Relaxed structures from a DFT study of a free-standing (011) film of 4 cation layers cut from polar orthorhombic (Pca21) ZrO2; polar axis c, with 1 × (F⁻ added on the positive face and O replaced by F on the negative face) per 38 Å² cell

They can include metastable forms, forms that only their symmetry keeps from distorting, and reference structures, such as a clean host or a free molecule. Many lattices were held, and may come from another functional. Learned potentials proposed many of the starting structures, and made any amorphous part.

A film (2 F, 15 O and 8 Zr atoms), relaxed in r2SCAN+rVV10:
25
Lattice="5.2732 0 0 0 7.1749 0 0 0 21.9" pbc="T T F"
F 5.223 6.784 6.979
Zr 0.128 0.151 8.8
O 4.07 1.742 8.751
O 1.347 1.818 8.8
O 3.572 4.417 9.228
O 0.877 5.289 9.188
Zr 0.042 3.393 9.359
O 3.983 6.954 10.35
Zr 2.781 1.691 10.353
Zr 2.464 5.337 10.527
O 1.331 0.128 10.703
O 1.638 3.381 10.987
O 4.47 2.725 11.104
O 3.836 5.164 12.234
Zr 5.077 7.041 12.204
O 3.272 0.948 12.513
O 1.214 5.451 12.525
Zr 0.053 3.585 12.805
O 0.657 1.518 13.115
Zr 2.692 5.249 14.008
Zr 2.413 1.662 14.12
O 3.865 3.325 14.164
F 4.659 6.277 14.224
O 1.443 3.633 14.371
O 2.271 7.009 14.921
